Relaxed structures: P4/nmm LaOF(100) on P-4m2 AlGaAs2(100) [zincblende (110)]

3 cells of LaOF(100) on 3 of AlGaAs2(100), with [011] along [011]; the film is strained by −1.2% and −2.5% in the plane and +1.8% along its normal. The learned potential PET-MAD placed the film on the substrate, for up to three pairs of terminations. DFT then relaxed up to 6 Å on each side of the interface, with the rest of the substrate held and the rest of the film rigid, and the same atoms of each slab alone.

The interface (18 Al, 36 As, 27 F, 18 Ga, 27 La and 27 O atoms), relaxed in r2SCAN+rVV10:
153
Lattice="3.9959 5.6719 0 -7.9918 5.6719 0 0 0 56" pbc="T T F"
As -2.001 4.082 7.171
As 1.995 4.082 7.171
As -2.001 9.754 7.171
Ga -3.999 5.254 7.863
Ga -0.003 5.254 7.863
Ga -3.999 10.925 7.863
Al -1.998 2.846 9.302
Al 1.998 2.847 9.302
Al -1.998 8.518 9.302
As -0.002 1.431 9.42
As -3.998 7.103 9.42
As -0.002 7.103 9.42
As -1.995 4.216 11.375
As 2.001 4.216 11.375
Ga -3.992 5.654 11.418
Ga 0.003 5.654 11.418
As -1.995 9.888 11.375
Ga -3.992 11.325 11.418
As 0 1.421 13.396
Al -1.998 2.836 13.396
Al 1.998 2.836 13.396
As -3.996 7.093 13.396
As 0 7.093 13.396
Al -1.998 8.508 13.396
Ga 0 0 15.394
As -1.998 4.251 15.394
As 1.998 4.251 15.394
Ga -3.996 5.672 15.394
Ga 0 5.672 15.394
As -1.998 9.923 15.394
As 0 1.421 17.392
Al -1.998 2.836 17.392
Al 1.998 2.836 17.392
As -3.996 7.093 17.392
As 0 7.093 17.392
Al -1.998 8.508 17.392
Ga 0 0 19.39
As -1.998 4.251 19.39
As 1.998 4.251 19.39
Ga -3.996 5.672 19.39
Ga 0 5.672 19.39
As -1.998 9.923 19.39
As 0 1.421 21.388
Al -1.998 2.836 21.388
Al 1.998 2.836 21.388
As -3.996 7.093 21.388
As 0 7.093 21.388
Al -1.998 8.508 21.388
Ga 0 0 23.386
As -1.998 4.251 23.386
As 1.998 4.251 23.386
Ga -3.996 5.672 23.386
Ga 0 5.672 23.386
As -1.998 9.923 23.386
As -0.013 1.422 25.371
Al -2.017 2.847 25.423
Al 1.989 2.837 25.367
As -3.997 7.097 25.37
As -0.001 7.059 25.415
Al -1.982 8.502 25.361
As -5.988 4.301 27.349
Ga -0.027 0.019 27.375
As 1.984 4.272 27.368
Ga -3.945 5.696 27.382
As -2.015 4.214 27.471
Ga -0.045 5.681 27.477
Al -1.971 8.08 28.844
Al -5.995 8.097 28.916
As -0.06 1.333 29.404
As -3.979 6.925 29.549
Al -2.105 2.863 29.567
As -0.012 6.934 29.577
O -1.999 3.556 31.161
La -1.905 5.865 32.194
La -0.503 1.952 32.4
O 2.948 5.39 32.448
F -1.023 8.307 32.435
La -3.267 9.63 32.445
F -6.413 6.328 32.482
O -3.577 7.375 32.503
F -0.021 4.36 32.783
O -3.013 5.23 34.201
O -1.806 1.726 34.303
La 1.707 4.989 34.347
La -4.867 6.859 34.322
F -0.502 6.377 34.424
O -4.413 9.199 34.418
F 0.928 2.483 34.454
La -3.707 3.051 34.454
F -5.799 4.463 34.455
O 2.839 5.412 36.446
La -1.956 5.763 36.431
O -3.771 7.229 36.427
La -0.621 2.018 36.453
O -2.502 3.48 36.462
F 0.203 4.431 36.466
F -6.448 6.322 36.49
F -1.123 8.223 36.457
La -3.308 9.588 36.471
O -1.779 1.605 38.515
F 0.861 2.544 38.516
La -3.618 3.075 38.515
F -5.799 4.435 38.516
La 1.71 4.965 38.515
O -3.111 5.386 38.515
F -0.471 6.326 38.516
La -4.949 6.856 38.515
O -4.443 9.167 38.515
La -0.646 2.018 40.581
O -2.485 3.487 40.581
F 0.204 4.44 40.582
O 2.843 5.378 40.581
La -1.977 5.8 40.581
F -6.456 6.33 40.582
O -3.817 7.269 40.581
F -1.128 8.221 40.582
La -3.309 9.581 40.581
O -1.779 1.605 42.647
F 0.861 2.544 42.648
La -3.618 3.075 42.647
F -5.799 4.435 42.648
La 1.71 4.965 42.647
O -3.111 5.386 42.647
F -0.471 6.326 42.648
La -4.949 6.856 42.647
O -4.443 9.167 42.647
La -0.642 2.006 44.688
O -2.487 3.478 44.719
F 0.211 4.434 44.72
O 2.841 5.369 44.719
La -1.974 5.787 44.688
F -6.449 6.324 44.72
O -3.819 7.259 44.719
F -1.121 8.215 44.72
La -3.306 9.568 44.688
O -1.734 1.616 46.8
F 0.875 2.545 46.774
F -5.785 4.436 46.774
O -3.066 5.397 46.8
F -0.457 6.327 46.774
O -4.398 9.178 46.8
La -3.6 3.082 46.851
La 1.728 4.973 46.851
La -4.932 6.864 46.851
La -0.608 2.017 48.75
La -1.94 5.799 48.75
La -3.272 9.58 48.75
O -2.368 3.518 48.832
F 0.215 4.435 48.75
O 2.96 5.409 48.832
F -6.445 6.326 48.75
O -3.7 7.299 48.832
F -1.117 8.216 48.75

The strained slab of P4/nmm LaOF(100) alone (27 F, 27 La and 27 O atoms), relaxed in r2SCAN+rVV10:
81
Lattice="3.9959 5.6719 0 -7.9918 5.6719 0 0 0 30.24" pbc="T T F"
O -2.358 3.534 6.892
F 0.206 4.439 6.942
O 2.97 5.424 6.892
F -6.454 6.33 6.942
O -3.69 7.315 6.892
F -1.126 8.221 6.942
La -0.609 2.025 6.997
La -1.94 5.806 6.997
La -3.272 9.588 6.997
O -1.744 1.623 8.917
F 0.874 2.554 8.94
La -3.606 3.091 8.851
F -5.786 4.445 8.94
La 1.722 4.982 8.851
O -3.076 5.404 8.917
F -0.458 6.335 8.94
La -4.938 6.872 8.851
O -4.408 9.185 8.917
La -0.631 2.017 11.014
O -2.481 3.49 10.986
F 0.21 4.442 10.987
O 2.847 5.38 10.986
La -1.963 5.798 11.014
F -6.45 6.332 10.987
O -3.813 7.271 10.986
F -1.122 8.223 10.987
La -3.295 9.58 11.014
O -1.782 1.612 13.054
F 0.858 2.551 13.055
La -3.62 3.082 13.054
F -5.802 4.442 13.055
La 1.707 4.972 13.054
O -3.114 5.393 13.054
F -0.474 6.333 13.055
La -4.952 6.863 13.054
O -4.446 9.174 13.054
La -0.648 2.025 15.12
O -2.488 3.494 15.119
F 0.201 4.447 15.121
O 2.84 5.385 15.119
La -1.98 5.807 15.12
F -6.459 6.338 15.121
O -3.82 7.276 15.119
F -1.131 8.228 15.121
La -3.312 9.588 15.12
O -1.782 1.612 17.186
F 0.858 2.551 17.186
La -3.62 3.082 17.186
F -5.802 4.442 17.186
La 1.707 4.972 17.186
O -3.114 5.393 17.186
F -0.474 6.333 17.186
La -4.952 6.863 17.186
O -4.446 9.174 17.186
La -0.645 2.013 19.227
La -1.977 5.794 19.227
La -3.309 9.575 19.227
O -2.49 3.485 19.257
F 0.208 4.441 19.258
O 2.838 5.376 19.257
F -6.452 6.331 19.258
O -3.822 7.266 19.257
F -1.124 8.222 19.258
O -1.737 1.623 21.339
F 0.872 2.552 21.313
F -5.788 4.443 21.313
O -3.069 5.404 21.339
F -0.46 6.333 21.313
O -4.401 9.185 21.339
La -3.603 3.089 21.39
La 1.725 4.98 21.39
La -4.935 6.87 21.39
La -0.611 2.024 23.288
F 0.212 4.442 23.289
La -1.943 5.806 23.288
F -6.448 6.333 23.289
F -1.12 8.223 23.289
La -3.275 9.587 23.288
O -2.371 3.525 23.371
O 2.957 5.416 23.371
O -3.703 7.306 23.371

The interface (18 Al, 36 As, 27 F, 18 Ga, 27 La and 27 O atoms), relaxed in r2SCAN+rVV10:
153
Lattice="3.9959 5.6719 0 -7.9918 5.6719 0 0 0 56" pbc="T T F"
As -0.009 1.241 7.083
As -4.005 6.913 7.083
As -0.009 6.913 7.083
Al -2.007 2.427 7.74
Al -6.002 8.099 7.74
Al -2.006 8.099 7.74
Ga 0 0.022 9.231
Ga -3.996 5.694 9.231
Ga 0 5.694 9.231
As -5.995 4.26 9.322
As -1.999 4.26 9.322
As 1.997 4.26 9.322
As -0.003 1.405 11.297
Al -2 2.828 11.322
As -3.999 7.076 11.297
As -0.003 7.076 11.297
Al -5.996 8.499 11.322
Al -2 8.499 11.322
Ga 0 0 13.308
As -1.998 4.251 13.308
As 1.998 4.251 13.308
Ga -3.996 5.672 13.308
Ga 0 5.672 13.308
As -1.998 9.923 13.308
As 0 1.421 15.306
Al -1.998 2.836 15.306
Al 1.998 2.836 15.306
As -3.996 7.093 15.306
As 0 7.093 15.306
Al -1.998 8.508 15.306
Ga 0 0 17.304
As -1.998 4.251 17.304
As 1.998 4.251 17.304
Ga -3.996 5.672 17.304
Ga 0 5.672 17.304
As -1.998 9.923 17.304
As 0 1.421 19.302
Al -1.998 2.836 19.302
Al 1.998 2.836 19.302
As -3.996 7.093 19.302
As 0 7.093 19.302
Al -1.998 8.508 19.302
Ga 0 0 21.3
As -1.998 4.251 21.3
As 1.998 4.251 21.3
Ga -3.996 5.672 21.3
Ga 0 5.672 21.3
As -1.998 9.923 21.3
As 0 1.421 23.298
Al -1.998 2.836 23.298
Al 1.998 2.836 23.298
As -3.996 7.093 23.298
As 0 7.093 23.298
Al -1.998 8.508 23.298
As -1.994 4.233 25.303
As 2.014 4.234 25.319
Ga -7.975 5.673 25.304
Ga -3.995 5.66 25.275
Ga 0.013 5.656 25.282
As -1.991 9.893 25.327
As 0.029 1.455 27.312
Al -1.995 2.842 27.336
As -3.981 7.121 27.267
As 0.017 7.075 27.299
Al 2.026 2.889 27.394
Al -1.97 8.519 27.392
Ga -3.994 5.262 28.793
Ga 0.038 5.257 28.912
Ga -3.929 11.013 28.965
As -1.996 4.066 29.46
As 2.047 4.092 29.548
As -1.949 9.746 29.516
O -7.427 5.958 32.201
La -1.178 1.817 32.439
O -0.709 4.09 32.388
F -4.652 6.901 32.366
O -2.086 7.807 32.401
La -3.839 9.323 32.427
F -3.313 3.153 32.466
F 2.033 5.093 32.532
La -2.507 5.555 32.512
La -6.174 6.387 34.285
La -0.843 8.279 34.345
O -0.028 2.166 34.361
La 0.51 4.505 34.356
F -4 5.043 34.436
O -1.357 5.964 34.43
F 1.339 6.951 34.431
F -5.309 8.788 34.399
O -2.714 9.773 34.354
O -7.284 5.992 36.439
F -4.66 6.931 36.443
La -1.145 1.787 36.48
F -3.323 3.15 36.47
O -0.631 4.087 36.465
F 2.011 5.035 36.464
La -2.487 5.571 36.497
O -1.973 7.891 36.458
La -3.813 9.358 36.477
O 0.002 2.197 38.525
La 0.509 4.508 38.525
F -3.97 5.038 38.525
O -1.33 5.978 38.525
La -6.151 6.399 38.525
F 1.358 6.929 38.525
La -0.823 8.289 38.525
F -5.302 8.82 38.525
O -2.662 9.759 38.525
La -1.131 1.783 40.591
F -3.313 3.143 40.591
O -0.624 4.095 40.59
F 2.015 5.034 40.591
La -2.463 5.564 40.591
O -7.284 5.986 40.59
F -4.645 6.924 40.591
O -1.956 7.876 40.59
La -3.795 9.346 40.591
O 0.002 2.197 42.656
La 0.509 4.508 42.656
F -3.97 5.038 42.657
O -1.33 5.978 42.656
La -6.151 6.399 42.656
F 1.358 6.929 42.657
La -0.823 8.289 42.656
F -5.302 8.82 42.657
O -2.662 9.759 42.656
La -1.135 1.796 44.697
F -3.32 3.149 44.729
O -0.622 4.105 44.728
F 2.008 5.04 44.729
La -2.467 5.577 44.697
O -7.282 5.995 44.728
F -4.652 6.931 44.729
O -1.954 7.886 44.728
La -3.799 9.358 44.697
O -0.043 2.186 46.809
F -3.984 5.037 46.783
O -1.375 5.967 46.809
F 1.344 6.928 46.783
F -5.316 8.819 46.783
O -2.707 9.748 46.809
La 0.491 4.5 46.86
La -6.169 6.391 46.86
La -0.841 8.282 46.86
La -1.169 1.784 48.759
F -3.324 3.148 48.759
O -0.741 4.065 48.842
F 2.004 5.038 48.759
La -2.501 5.565 48.759
O -7.401 5.955 48.842
F -4.656 6.929 48.759
O -2.073 7.846 48.842
La -3.833 9.347 48.759
